Relaxed point defects in Sn2AgNa3S6 (C2/m)

Each is one defect in a periodic cell, named by the atoms that it adds and removes. Nearby atoms may have rearranged, and its site needn't be the most stable one. Unless it was free, the lattice is the bulk crystal's, which may come from another functional.

S in place of one Na atom (Ag4Na11S25Sn8, charge -1), relaxed in r2SCAN+rVV10:
48
Lattice="5.5093 -5.7185 -6.5468 5.5093 5.7185 -6.5468 7.6851 -5.7185 6.5611" pbc="T T T"
Na 9.836 -0.044 -9.953
Na 13.146 -1.925 -9.906
S 10.436 -2.71 -9.449
S 7.608 3.668 -8.103
S 7.909 -0.092 -8.025
S 7.618 -3.705 -7.926
S 14.176 -3.708 -7.942
S 10.978 -1.99 -7.658
Sn 8.806 1.895 -6.653
Sn 8.726 -1.973 -6.38
Sn 12.11 -3.921 -6.346
Ag 12.094 -0.027 -6.03
S 6.739 1.963 -5.281
S 6.422 -5.774 -5.145
S 13.072 -5.807 -5.019
S 6.639 -2.055 -5.022
S 13.348 -2.072 -4.995
S 9.698 0.012 -5.039
S 9.959 -3.745 -4.91
Na 14.504 -7.632 -3.296
Na 10.961 -5.813 -3.257
Na 7.621 -4.027 -3.295
Na 14.333 -4.008 -3.254
Na 10.967 -1.791 -3.259
Na 4.379 -1.682 -3.273
Na 7.542 0.109 -3.285
S 11.999 -3.712 -1.581
S 8.588 -2.098 -1.59
S 12.323 0.013 -1.554
S 11.997 -7.788 -1.486
S 8.856 -5.792 -1.477
S 5.388 -3.703 -1.492
S 5.608 -0.011 -1.354
Ag 9.918 -0.055 -0.417
Sn 9.869 -3.83 -0.149
Sn 13.185 -1.962 -0.086
Sn 13.185 -9.535 -0.005
Sn 9.906 -7.634 0.005
Ag 13.186 -5.74 -0.035
Sn 6.562 -1.94 -0.022
Ag 3.28 -0.025 -0.006
S 10.95 -1.946 1.138
S 10.858 -5.685 1.341
S 7.819 -3.67 1.427
S 4.463 -2.096 1.448
S 11.114 -9.37 1.471
Na 8.948 -5.647 3.278
Na 5.472 -3.924 3.276

S in place of one Na atom (Ag4Na11S25Sn8, charge -3), loosely relaxed in r2SCAN+rVV10:
48
Lattice="5.5093 -5.7185 -6.5468 5.5093 5.7185 -6.5468 7.6851 -5.7185 6.5611" pbc="T T T"
Na 13.047 -1.923 -9.824
Na 9.846 -0.145 -9.821
S 14.198 -3.691 -8.017
S 7.788 -0.075 -7.994
S 7.592 -3.711 -7.9
S 11.013 -1.76 -7.734
Sn 8.83 1.95 -6.582
Sn 5.504 -3.785 -6.542
Sn 8.799 -1.903 -6.485
Sn 12.117 -3.73 -6.428
Ag 8.844 -5.796 -6.254
S 6.734 1.979 -5.224
S 6.413 -5.767 -5.072
S 13.151 -5.56 -4.962
S 9.977 -3.652 -4.999
S 6.693 -2.026 -5.005
S 13.38 -1.989 -5.047
S 9.649 0.032 -5.01
Na 14.355 -7.582 -3.295
Na 11.007 -5.77 -3.326
Na 11.07 -1.772 -3.308
Na 4.378 -1.689 -3.32
Na 7.634 -3.933 -3.25
Na 14.384 -3.873 -3.244
Na 7.569 0.035 -3.236
S 4.557 1.541 -2.968
S 12.003 -7.797 -1.581
S 8.916 -5.729 -1.583
S 5.238 -3.773 -1.627
S 8.885 -2.065 -1.642
S 5.387 0.331 -1.555
S 12.071 -3.705 -1.548
S 2.12 -1.98 -1.51
S 12.292 -0.009 -1.5
Sn 9.914 -3.809 -0.157
Sn 9.898 -7.644 -0.122
Ag 13.189 -5.751 -0.042
Sn 6.591 -1.92 -0.002
Sn 13.209 -1.939 -0.048
Ag 9.832 -0.078 -0.003
Ag 6.582 -5.588 0.162
S 10.854 -5.808 1.225
S 11.083 -2.071 1.347
S 11.095 -9.388 1.413
S 7.878 -3.732 1.427
S 4.355 -2.101 1.62
Na 8.994 -5.607 3.28
Na 5.485 -3.964 3.253

S in place of one Na atom (Ag4Na11S25Sn8, charge +2, atomic moments summing to 0.7 μB), loosely relaxed in r2SCAN+rVV10:
48
Lattice="5.5093 -5.7185 -6.5468 5.5093 5.7185 -6.5468 7.6851 -5.7185 6.5611" pbc="T T T"
Na 13.169 -1.773 -9.8
Na 9.907 0.027 -9.746
S 14.101 -3.783 -8.122
S 10.848 -2.055 -7.997
S 7.785 0.007 -7.968
S 7.486 -3.724 -7.901
Sn 12.024 -3.84 -6.578
Ag 5.549 -0.002 -6.591
Sn 5.47 -3.802 -6.469
Sn 8.788 -1.934 -6.54
Ag 12.061 -0.054 -6.548
Sn 8.872 1.918 -6.528
Sn 5.67 3.828 -6.528
S 13.167 -5.729 -5.154
S 9.984 -3.719 -5.065
S 13.315 -2.033 -5.14
S 6.624 -1.928 -5.113
S 9.738 -0.035 -5.091
S 6.822 2.095 -5.097
S 6.447 -5.686 -5.017
S 3.993 1.922 -3.797
Na 7.589 0.014 -3.352
Na 11.053 -5.746 -3.295
Na 7.687 -3.906 -3.293
Na 14.292 -3.905 -3.278
Na 11.012 -1.827 -3.28
Na 14.263 -7.553 -3.203
Na 4.43 -1.786 -3.207
S 8.69 -2.051 -1.506
S 2.141 -2.018 -1.484
S 11.936 -7.812 -1.428
S 9.008 -5.799 -1.396
S 5.442 -3.724 -1.435
S 5.627 -0.047 -1.423
S 12.045 -3.74 -1.334
S 12.121 -0.084 -1.276
Sn 9.768 -7.92 -0.174
Sn 9.78 -3.8 -0.155
Ag 9.845 -0.008 -0.104
Sn 6.573 -1.913 0.012
Ag 3.294 0.016 -0.029
S 11.047 -9.297 1.507
S 7.872 -3.701 1.46
S 4.542 -2.046 1.492
S 11.179 -5.401 1.589
S 11.167 -2.143 1.613
Na 5.486 -3.978 3.25
Na 8.804 -5.706 3.324

S in place of one Na atom (Ag4Na11S25Sn8, charge -4, atomic moments summing to 0.6 μB), loosely relaxed in r2SCAN+rVV10:
48
Lattice="5.5093 -5.7185 -6.5468 5.5093 5.7185 -6.5468 7.6851 -5.7185 6.5611" pbc="T T T"
Na 13.053 -1.924 -9.82
Na 9.859 -0.139 -9.819
S 14.213 -3.704 -8.024
S 7.786 -0.052 -8.009
S 7.58 -3.724 -7.925
S 11.045 -1.749 -7.767
Sn 8.824 1.955 -6.589
Sn 5.512 -3.787 -6.548
Sn 8.806 -1.906 -6.493
Sn 12.103 -3.737 -6.435
Ag 8.844 -5.79 -6.242
S 6.755 1.962 -5.198
S 6.432 -5.744 -5.064
S 9.968 -3.662 -4.964
S 6.665 -2.016 -4.996
S 13.381 -2 -5.035
S 9.681 0.041 -5.012
S 13.156 -5.572 -4.948
Na 14.342 -7.583 -3.286
Na 11.003 -5.767 -3.321
Na 11.075 -1.77 -3.306
Na 4.368 -1.719 -3.33
Na 7.632 -3.916 -3.248
Na 14.391 -3.866 -3.245
Na 7.582 0.034 -3.247
S 4.541 1.548 -2.989
S 8.879 -2.048 -1.656
S 11.997 -7.789 -1.581
S 8.906 -5.728 -1.579
S 5.248 -3.774 -1.625
S 12.077 -3.725 -1.597
S 5.364 0.305 -1.59
S 2.147 -1.968 -1.528
S 12.268 0.022 -1.523
Sn 9.885 -7.643 -0.124
Sn 9.934 -3.793 -0.148
Ag 13.196 -5.74 -0.028
Sn 6.601 -1.91 0.002
Sn 13.188 -1.944 -0.048
Ag 9.837 -0.095 0.016
Ag 6.585 -5.597 0.183
S 10.865 -5.839 1.244
S 11.089 -9.411 1.399
S 7.859 -3.731 1.438
S 11.051 -2.061 1.419
S 4.359 -2.095 1.622
Na 8.981 -5.618 3.272
Na 5.486 -3.955 3.251

S in place of one Ag atom (Ag3Na12S25Sn8, charge +3), loosely relaxed in r2SCAN+rVV10:
48
Lattice="5.5093 -5.7185 -6.5468 5.5093 5.7185 -6.5468 7.6851 -5.7185 6.5611" pbc="T T T"
Na 13.201 -1.799 -9.808
Na 9.871 -0.001 -9.809
S 14.229 -3.666 -8.032
S 10.91 -2.014 -8.017
S 7.597 3.664 -7.952
S 7.61 -3.67 -7.931
S 7.649 -0.006 -7.929
Sn 5.513 -3.856 -6.546
Sn 12.1 -3.795 -6.543
Sn 8.854 -1.914 -6.549
Sn 8.842 1.924 -6.545
S 6.546 -1.804 -5.185
S 6.562 1.835 -5.177
S 6.466 -5.718 -5.058
S 13.052 -5.72 -5.124
S 9.985 -3.636 -5.053
S 13.325 -2.009 -5.062
S 9.721 0.003 -5.137
Na 14.33 -7.531 -3.314
Na 10.948 -5.714 -3.348
Na 7.689 -3.944 -3.257
Na 14.312 -3.915 -3.309
Na 11.008 -1.777 -3.283
Na 4.389 -1.828 -3.21
Na 7.744 0.008 -3.207
Na 4.388 1.834 -3.22
S 5.395 -3.708 -1.464
S 8.694 -2.065 -1.507
S 12.229 0.008 -1.476
S 12.142 -7.523 -1.351
S 8.992 -5.726 -1.378
S 12.121 -3.892 -1.362
S 5.645 0.003 -1.422
Sn 9.844 -7.682 -0.009
S 13.136 -5.754 0.045
Ag 6.597 -5.714 0.018
Sn 9.85 -3.751 -0.028
Sn 6.59 -1.925 0.003
Sn 13.192 -1.879 0.011
Ag 3.326 -0.002 -0.001
Ag 9.864 -0.002 0.001
S 11.101 -9.384 1.406
S 11.157 -5.719 1.362
S 11.087 -2.038 1.393
S 7.824 -3.708 1.485
S 4.471 -2.061 1.484
Na 5.495 -3.937 3.248
Na 8.825 -5.715 3.289

S in place of one Ag atom (Ag3Na12S25Sn8, charge +1), loosely relaxed in r2SCAN+rVV10:
48
Lattice="5.5093 -5.7185 -6.5468 5.5093 5.7185 -6.5468 7.6851 -5.7185 6.5611" pbc="T T T"
Na 9.905 0.004 -9.798
Na 13.232 -1.636 -9.724
S 7.626 -3.716 -8.013
S 14.129 -3.677 -8.038
S 10.881 -2.022 -7.987
S 7.834 0.037 -7.995
Sn 8.755 -1.898 -6.565
Ag 8.824 -5.703 -6.534
Ag 15.418 -5.713 -6.491
Sn 12.075 -3.788 -6.549
Ag 12.101 -0.037 -6.533
Sn 8.804 1.928 -6.548
Sn 5.629 3.841 -6.446
S 6.453 -5.654 -5.079
S 13.083 -5.698 -5.117
S 10.016 -3.673 -5.068
S 16.603 -3.718 -5.093
S 6.645 -2.028 -5.149
S 13.354 -1.999 -5.086
S 9.72 -0.017 -5.113
S 6.862 2.258 -4.948
Na 11.003 -1.76 -3.356
Na 7.615 0.023 -3.373
Na 11.032 -5.791 -3.285
Na 7.705 -3.862 -3.294
Na 14.374 -3.907 -3.299
Na 4.483 1.809 -3.262
Na 14.288 -7.508 -3.214
Na 4.455 -1.884 -3.24
S 11.922 -8.033 -1.603
S 2.152 -2.023 -1.479
S 8.718 -1.994 -1.484
S 5.656 -0.005 -1.461
S 9.046 -5.654 -1.394
S 5.461 -3.709 -1.409
S 12.222 -0.139 -1.408
S 12.155 -3.875 -1.246
Sn 9.907 -7.779 -0.089
Sn 13.189 -9.526 -0.031
S 12.703 -5.455 -0.015
Sn 9.723 -3.672 0.021
Sn 6.564 -1.885 0.013
S 11.11 -5.776 1.282
S 7.781 -3.689 1.522
S 11.071 -2.137 1.48
S 4.517 -2.032 1.452
Na 5.372 -4.054 3.218
Na 8.77 -5.714 3.33

Na in place of one S atom (Ag4Na13S23Sn8, charge +1), loosely relaxed in r2SCAN+rVV10:
48
Lattice="5.5093 -5.7185 -6.5468 5.5093 5.7185 -6.5468 7.6851 -5.7185 6.5611" pbc="T T T"
Na 10.006 -0.022 -9.782
Na 13.153 -1.9 -9.695
S 7.956 0.032 -8.071
S 7.533 -3.881 -7.983
S 7.502 3.591 -7.95
S 14.327 -3.656 -7.824
S 10.795 -2.063 -7.781
Sn 8.832 1.873 -6.526
Sn 5.508 3.654 -6.455
Ag 8.813 -5.655 -6.371
Sn 12.128 -3.802 -6.43
Sn 8.673 -1.953 -6.215
Na 5.728 -0.696 -5.522
S 6.469 -5.776 -5.092
S 13.141 -5.781 -5.057
S 13.383 -2.077 -4.991
S 9.904 0.146 -5.009
S 6.705 1.914 -5.012
S 10.116 -3.814 -4.929
Na 14.673 -3.923 -3.499
Na 10.892 -5.839 -3.36
Na 11.022 -1.813 -3.357
Na 14.442 -7.701 -3.297
Na 7.731 -4.038 -3.257
Na 4.395 1.865 -3.139
Na 8.031 0.15 -3.045
Na 4.153 -1.602 -2.842
Ag 13.227 -5.602 -1.588
S 5.407 -3.634 -1.489
S 8.666 -2.123 -1.515
S 5.8 0.034 -1.473
S 12.052 -7.771 -1.431
S 8.966 -5.772 -1.385
S 11.899 -3.619 -1.44
S 12.071 -0.136 -1.421
Sn 13.131 -9.812 -0.191
Ag 6.593 -5.722 -0.074
Ag 9.799 -0.149 -0.055
Sn 9.847 -3.809 0.038
Sn 6.602 -1.929 -0.012
Sn 9.957 -7.583 0.111
S 7.756 -3.699 1.448
S 4.457 -1.982 1.389
S 10.834 -5.649 1.541
S 11.086 -2.035 1.497
S 11.572 -9.072 1.584
Na 8.686 -5.761 3.297
Na 5.504 -3.813 3.265

Na in place of one S atom (Ag4Na13S23Sn8, charge +3), loosely relaxed in r2SCAN+rVV10:
48
Lattice="5.5093 -5.7185 -6.5468 5.5093 5.7185 -6.5468 7.6851 -5.7185 6.5611" pbc="T T T"
Na 13.335 -1.898 -9.752
Na 9.949 0.012 -9.826
S 11.103 -2.072 -8.029
S 7.903 -0.038 -7.989
S 7.545 3.629 -7.93
S 14.37 -3.744 -7.763
S 7.598 -3.571 -7.723
Sn 9.139 -1.898 -6.665
Sn 8.762 1.907 -6.495
Sn 5.51 3.698 -6.455
Ag 8.824 -5.752 -6.42
Sn 12.219 -3.857 -6.376
Na 5.734 -0.455 -5.709
S 6.488 -5.722 -5.086
S 10.002 -3.633 -5.051
S 13.32 -2.003 -5.032
S 9.457 -0.121 -5.006
S 6.681 2.001 -4.984
S 13.069 -5.78 -4.909
Na 10.758 -5.746 -3.463
Na 14.587 -3.825 -3.462
Na 14.442 -7.75 -3.346
Na 10.98 -1.808 -3.282
Na 7.689 -4.053 -3.165
Na 4.398 1.854 -3.208
Na 7.814 0.15 -2.906
Na 4.243 -1.672 -2.844
Ag 13.142 -5.679 -1.812
S 12.222 -0.104 -1.461
S 12.012 -7.833 -1.415
S 9.045 -5.777 -1.398
S 5.369 -3.734 -1.359
S 11.935 -3.624 -1.429
S 8.614 -2.12 -1.442
S 5.67 0.005 -1.279
Ag 6.719 -5.697 -0.251
Sn 13.065 -9.768 -0.086
Ag 9.852 -0.169 -0.148
Sn 9.964 -7.587 0.133
Sn 9.877 -3.821 0.053
Sn 6.595 -1.985 0.11
S 7.764 -3.785 1.487
S 4.467 -2.122 1.519
S 11.053 -1.972 1.451
S 10.855 -5.649 1.565
S 11.48 -9.095 1.656
Na 8.782 -5.762 3.319
Na 5.519 -3.977 3.266

Na in place of one S atom (Ag4Na13S23Sn8, charge -1), loosely relaxed in r2SCAN+rVV10:
48
Lattice="5.5093 -5.7185 -6.5468 5.5093 5.7185 -6.5468 7.6851 -5.7185 6.5611" pbc="T T T"
Na 9.918 0.007 -9.817
Na 13.179 -1.959 -9.702
S 7.799 -3.972 -8.199
S 7.873 0.05 -8.107
S 14.287 -3.671 -7.876
S 10.892 -2.067 -7.889
S 7.512 3.609 -7.916
Ag 12.081 -0.016 -6.596
Sn 5.751 -3.809 -6.47
Sn 12.13 -3.813 -6.487
Sn 8.697 -2.11 -6.464
Sn 8.806 1.849 -6.534
Sn 5.515 3.775 -6.425
Ag 8.743 -5.632 -6.346
Ag 15.524 -5.626 -6.164
Na 5.856 -0.715 -5.562
S 13.124 -5.789 -5.1
S 13.276 -1.994 -5.055
S 9.876 0.143 -5.028
S 6.698 1.863 -5.044
S 6.526 -5.945 -4.886
S 10.156 -3.82 -4.938
Na 10.859 -5.882 -3.376
Na 14.379 -3.808 -3.389
Na 7.727 -4.049 -3.261
Na 11.015 -1.722 -3.304
Na 14.426 -7.738 -3.242
Na 4.48 1.836 -3.219
Na 8.043 0.128 -3.056
Na 4.089 -1.69 -2.946
Ag 13.119 -5.608 -1.575
S 11.941 -7.735 -1.515
S 5.394 -3.656 -1.522
S 11.925 -3.537 -1.455
S 8.689 -2.127 -1.525
S 5.801 -0.014 -1.534
S 8.953 -5.751 -1.378
S 12.241 0.026 -1.25
Sn 6.612 -1.93 -0.06
Sn 9.872 -3.814 0.013
Sn 9.947 -7.638 0.11
S 7.773 -3.683 1.432
S 4.471 -2.001 1.352
S 10.885 -5.696 1.492
S 11.071 -2.084 1.51
S 11.071 -9.256 1.661
Na 8.714 -5.758 3.307
Na 5.538 -3.856 3.279

Na in place of one S atom (Ag4Na13S23Sn8, charge -3), relaxed in r2SCAN+rVV10:
48
Lattice="5.5093 -5.7185 -6.5468 5.5093 5.7185 -6.5468 7.6851 -5.7185 6.5611" pbc="T T T"
Na 10.014 -0.01 -9.785
Na 13.175 -2.035 -9.72
S 7.748 -3.895 -8.24
S 7.884 0.064 -8.113
S 10.911 -2.095 -7.865
S 7.625 3.669 -7.876
S 14.282 -3.794 -7.824
Ag 8.811 -5.642 -6.502
Sn 8.689 -2.115 -6.471
Sn 8.808 1.85 -6.514
Sn 5.506 3.791 -6.471
Sn 5.737 -3.816 -6.439
Sn 12.128 -3.825 -6.431
Ag 15.455 -5.788 -6.195
Na 5.862 -0.679 -5.748
S 6.682 1.848 -5.061
S 13.072 -5.79 -5
S 16.543 -3.706 -4.959
S 13.295 -2.014 -5.034
S 9.813 0.115 -5.003
S 6.624 -5.921 -4.933
S 10.122 -3.789 -4.906
Na 10.76 -5.885 -3.363
Na 14.47 -7.723 -3.339
Na 14.444 -3.72 -3.331
Na 10.95 -1.669 -3.289
Na 7.757 -4.097 -3.206
Na 4.456 1.794 -3.231
Na 7.872 0.146 -3.079
Na 4.196 -1.868 -3.01
Ag 13.093 -5.612 -1.758
S 12.117 -3.423 -1.678
S 8.552 -2.034 -1.641
S 11.947 -7.742 -1.503
S 8.851 -5.962 -1.468
S 5.405 -3.713 -1.466
S 5.682 -0.02 -1.397
S 12.292 0.055 -1.296
Sn 9.916 -3.838 -0.01
Sn 6.639 -1.985 0.015
Sn 9.963 -7.642 0.12
Ag 6.628 -5.732 0.056
S 4.449 -2.037 1.408
S 7.617 -3.692 1.574
S 11.239 -1.95 1.645
S 11.002 -5.909 1.65
Na 8.759 -5.748 3.284
Na 5.489 -3.869 3.314

Na in place of one S atom (Ag4Na13S23Sn8, charge +2, atomic moments summing to 0.6 μB), relaxed in r2SCAN+rVV10:
48
Lattice="5.5093 -5.7185 -6.5468 5.5093 5.7185 -6.5468 7.6851 -5.7185 6.5611" pbc="T T T"
Na 9.997 -0.023 -9.785
Na 13.224 -1.913 -9.705
S 7.909 0 -8.033
S 7.573 -3.756 -7.889
S 10.943 -2.074 -7.876
S 7.529 3.612 -7.943
S 14.341 -3.713 -7.764
Ag 8.839 -5.735 -6.511
Sn 8.792 1.888 -6.514
Sn 5.508 3.664 -6.452
Sn 12.171 -3.817 -6.36
Sn 8.902 -1.931 -6.437
Na 5.711 -0.512 -5.793
S 6.49 -5.766 -5.094
S 10.03 -3.73 -4.965
S 13.376 -2.052 -4.969
S 9.772 0.054 -5.013
S 6.701 1.939 -4.998
S 13.083 -5.773 -4.918
Na 14.732 -3.878 -3.506
Na 10.746 -5.813 -3.41
Na 14.463 -7.744 -3.328
Na 10.998 -1.817 -3.303
Na 7.678 -4.033 -3.197
Na 4.419 1.869 -3.185
Na 7.933 0.139 -2.996
Na 4.228 -1.619 -2.87
Ag 13.161 -5.624 -1.896
S 12.033 -7.797 -1.423
S 8.962 -5.772 -1.368
S 5.386 -3.664 -1.421
S 11.907 -3.619 -1.433
S 8.637 -2.114 -1.439
S 12.141 -0.137 -1.443
S 5.738 0.04 -1.34
Sn 13.113 -9.804 -0.152
Ag 6.611 -5.698 -0.084
Ag 9.814 -0.143 -0.055
Sn 9.962 -7.578 0.12
Sn 9.872 -3.828 0.056
Sn 6.583 -1.946 0.078
S 7.76 -3.742 1.476
S 4.437 -2.062 1.469
S 11.066 -1.991 1.48
S 11.553 -9.089 1.61
S 10.85 -5.659 1.565
Na 8.736 -5.751 3.324
Na 5.512 -3.89 3.289

Na in place of one Sn atom (Ag4Na13S24Sn7, charge -3), relaxed in r2SCAN+rVV10:
48
Lattice="5.5093 -5.7185 -6.5468 5.5093 5.7185 -6.5468 7.6851 -5.7185 6.5611" pbc="T T T"
Na 9.916 0.057 -9.923
Na 13.201 -1.863 -9.824
S 7.793 -3.659 -8.106
S 7.928 0.01 -8.056
S 14.189 -3.687 -8.005
S 10.951 -2.012 -7.988
S 7.612 3.655 -8.022
Sn 8.752 -1.963 -6.575
Sn 8.793 1.916 -6.566
Ag 8.672 -5.638 -6.541
Ag 15.557 -5.627 -6.531
Na 5.509 -3.806 -6.547
Sn 12.104 -3.778 -6.542
Sn 5.514 3.858 -6.548
S 9.842 0.048 -5.158
S 13.039 -5.716 -5.097
S 10.028 -3.678 -5.064
S 13.267 -2.011 -5.096
S 6.687 1.953 -5.134
S 6.521 -5.889 -5.005
S 16.427 -3.653 -4.965
S 6.839 -1.901 -5.007
Na 4.457 -1.809 -3.372
Na 10.936 -5.717 -3.253
Na 7.649 -3.927 -3.34
Na 14.276 -3.896 -3.278
Na 11.017 -1.862 -3.255
Na 7.765 0.006 -3.283
Na 4.426 1.828 -3.257
Na 14.251 -7.531 -3.154
S 11.859 -7.628 -1.536
S 5.403 -3.626 -1.485
S 12.184 -0.171 -1.534
S 8.858 -5.677 -1.38
S 12.019 -3.768 -1.394
S 8.708 -2.052 -1.441
S 5.661 -0.005 -1.436
Sn 9.956 -7.681 0.042
Ag 13.188 -5.895 0.016
Ag 6.596 -5.713 0.007
Sn 9.903 -3.803 0.023
Sn 6.602 -1.912 0.008
S 4.481 -2.045 1.44
S 10.779 -5.703 1.52
S 7.794 -3.624 1.506
S 11.088 -2.059 1.474
Na 5.531 -3.926 3.344
Na 8.79 -5.66 3.391

Na in place of one Sn atom (Ag4Na13S24Sn7, charge -2, atomic moments summing to 0.7 μB), relaxed in r2SCAN+rVV10:
48
Lattice="5.5093 -5.7185 -6.5468 5.5093 5.7185 -6.5468 7.6851 -5.7185 6.5611" pbc="T T T"
Na 9.93 0.056 -9.945
Na 13.211 -1.891 -9.808
S 7.791 -3.66 -8.095
S 7.954 0.017 -8.091
S 14.233 -3.682 -8.005
S 10.972 -2.025 -8.001
S 7.613 3.642 -8.007
Ag 8.686 -5.633 -6.562
Sn 8.77 -1.941 -6.605
Sn 8.83 1.905 -6.59
Ag 15.54 -5.627 -6.511
Na 5.512 -3.84 -6.546
Sn 12.109 -3.775 -6.54
Ag 5.512 -0.067 -6.548
Ag 12.104 -0.003 -6.542
S 9.832 0.039 -5.163
S 6.639 1.876 -5.188
S 13.021 -5.714 -5.094
S 9.987 -3.67 -5.073
S 13.241 -2.019 -5.08
S 6.757 -1.815 -5.087
S 6.549 -5.932 -5
S 16.431 -3.653 -4.976
Na 7.631 -3.905 -3.363
Na 10.911 -5.724 -3.269
Na 14.29 -3.9 -3.288
Na 11.002 -1.881 -3.27
Na 4.424 -1.803 -3.349
Na 7.788 -0.002 -3.264
Na 4.413 1.822 -3.251
Na 14.283 -7.527 -3.178
S 5.429 -3.624 -1.493
S 12.161 -0.204 -1.541
S 11.944 -7.532 -1.441
S 8.867 -5.684 -1.373
S 12.063 -3.843 -1.351
S 8.719 -2.065 -1.448
S 5.676 0.003 -1.436
Sn 9.871 -3.813 0.048
Sn 6.597 -1.906 0.008
Sn 13.193 -1.855 0.009
Sn 9.93 -7.662 0.076
S 7.77 -3.618 1.511
S 4.468 -2.059 1.456
S 11.082 -2.068 1.462
S 10.752 -5.698 1.551
Na 8.781 -5.659 3.405
Na 5.56 -3.899 3.372

Ag in place of one S atom (Ag5Na12S23Sn8, charge +1), relaxed in r2SCAN+rVV10:
48
Lattice="5.5093 -5.7185 -6.5468 5.5093 5.7185 -6.5468 7.6851 -5.7185 6.5611" pbc="T T T"
Na 9.963 -0.004 -9.844
Na 13.239 -1.944 -9.669
S 7.596 -3.66 -8.032
S 10.922 -2.054 -7.992
S 7.882 -0.004 -8.005
S 7.584 3.65 -8.044
S 14.244 -3.726 -7.908
Sn 8.811 -1.907 -6.556
Ag 12.095 0.004 -6.566
Sn 8.812 1.907 -6.569
Sn 12.093 -3.791 -6.501
Ag 15.393 -5.716 -6.406
Ag 5.514 0.005 -6.18
Ag 7.091 -5.73 -5.379
S 12.99 -5.72 -5.057
S 9.901 -3.735 -5.124
S 6.686 -2.02 -5.093
S 13.269 -2.042 -5.05
S 9.788 0.008 -5.117
S 6.689 2.03 -5.093
S 16.597 -3.684 -5.011
Na 14.267 -7.494 -3.251
Na 14.265 -3.954 -3.26
Na 4.419 -1.806 -3.288
Na 10.974 -1.847 -3.267
Na 7.806 -0.001 -3.277
Na 4.41 1.821 -3.293
Na 10.957 -5.721 -3.247
Na 7.722 -3.789 -3.135
S 5.416 -3.656 -1.453
S 5.789 0.005 -1.507
S 11.99 -7.752 -1.401
S 8.927 -5.723 -1.419
S 11.995 -3.705 -1.396
S 8.727 -2.003 -1.379
S 12.202 0.001 -1.411
Ag 3.436 -0.014 -0.835
Sn 13.135 -9.499 0.019
Sn 9.876 -7.647 0.045
Sn 9.865 -3.792 0.035
Sn 6.588 -1.924 0.038
Sn 13.123 -1.942 0.011
S 4.374 -1.961 1.402
S 10.786 -5.712 1.487
S 7.758 -3.671 1.499
S 11.074 -2.027 1.515
Na 8.707 -5.715 3.281
Na 5.464 -3.871 3.273

Ag in place of one S atom (Ag5Na12S23Sn8, charge +3), loosely relaxed in r2SCAN+rVV10:
48
Lattice="5.5093 -5.7185 -6.5468 5.5093 5.7185 -6.5468 7.6851 -5.7185 6.5611" pbc="T T T"
Na 13.295 -1.816 -9.875
Na 9.949 0.009 -9.84
S 11.086 -2.082 -8.142
S 7.865 -0.025 -7.999
S 7.556 3.67 -7.968
S 14.308 -3.659 -7.942
S 7.572 -3.586 -7.861
Sn 9.109 -1.896 -6.767
Sn 8.804 1.929 -6.557
Sn 12.175 -3.838 -6.527
Ag 15.358 -5.719 -6.436
Ag 6.544 -1.563 -5.266
S 9.96 -3.65 -5.152
S 6.482 -5.671 -5.133
S 13.028 -5.724 -5.068
S 13.272 -2.019 -5.09
S 9.605 -0.106 -5.093
S 6.675 1.919 -5.131
Na 14.315 -7.504 -3.268
Na 10.959 -5.719 -3.27
Na 14.265 -3.907 -3.265
Na 10.956 -1.829 -3.314
Na 4.414 1.764 -3.3
Na 7.752 -4 -3.2
Na 4.211 -1.796 -3.072
Na 7.833 0.187 -3.025
S 11.95 -3.646 -1.483
S 12.204 -0.075 -1.515
S 12.063 -7.715 -1.365
S 8.942 -5.708 -1.401
S 5.426 -3.748 -1.419
S 8.687 -2.022 -1.433
S 5.646 -0.018 -1.423
Ag 13.09 -5.515 -0.28
Sn 13.038 -9.706 -0.115
Ag 3.317 0.003 -0.062
Sn 9.888 -7.579 0.041
Sn 9.867 -3.781 0.028
Sn 13.16 -1.954 0.048
Sn 6.589 -1.95 0.02
Ag 6.607 -5.686 0.103
S 11.164 -9.369 1.49
S 10.906 -5.721 1.464
S 7.806 -3.672 1.508
S 4.48 -2.085 1.468
S 11.088 -2.037 1.486
Na 8.812 -5.724 3.278
Na 5.526 -3.905 3.274

Ag in place of one S atom (Ag5Na12S23Sn8, charge -1), relaxed in r2SCAN+rVV10:
48
Lattice="5.5093 -5.7185 -6.5468 5.5093 5.7185 -6.5468 7.6851 -5.7185 6.5611" pbc="T T T"
Na 13.173 -1.952 -9.773
Na 9.958 -0.019 -9.834
S 7.665 -3.806 -8.086
S 7.925 0.083 -8.149
S 14.223 -3.662 -7.92
S 10.889 -2.072 -7.925
S 7.559 3.644 -7.912
Ag 12.101 -0.028 -6.616
Ag 8.805 -5.663 -6.537
Sn 12.094 -3.803 -6.489
Sn 8.821 1.849 -6.527
Sn 5.499 3.816 -6.484
Ag 15.436 -5.73 -6.385
Sn 5.605 -3.694 -6.41
Sn 8.734 -1.985 -6.444
Ag 6.25 -1.003 -5.356
S 13.085 -5.767 -5.1
S 6.655 1.729 -5.116
S 10.1 -3.779 -4.951
S 16.472 -3.694 -4.96
S 13.287 -2.001 -5.045
S 9.931 0.144 -5.038
S 6.534 -5.899 -4.94
Na 14.387 -7.607 -3.251
Na 10.919 -5.802 -3.328
Na 7.734 -3.987 -3.279
Na 14.312 -3.852 -3.32
Na 11.006 -1.712 -3.3
Na 4.409 1.779 -3.198
Na 4.183 -1.812 -3.113
Na 7.967 0.095 -3.095
S 11.918 -7.746 -1.517
S 5.417 -3.654 -1.494
S 11.923 -3.545 -1.487
S 8.695 -2.092 -1.492
S 5.722 -0.027 -1.482
S 8.949 -5.738 -1.369
S 12.244 0.051 -1.282
Ag 13.159 -5.626 -1.188
Sn 9.886 -3.82 0.029
Sn 6.607 -1.934 -0.018
Sn 9.925 -7.662 0.097
S 4.452 -2.009 1.401
S 10.934 -5.74 1.47
S 7.808 -3.673 1.472
S 11.1 -2.099 1.506
Na 8.774 -5.717 3.338
Na 5.529 -3.868 3.282
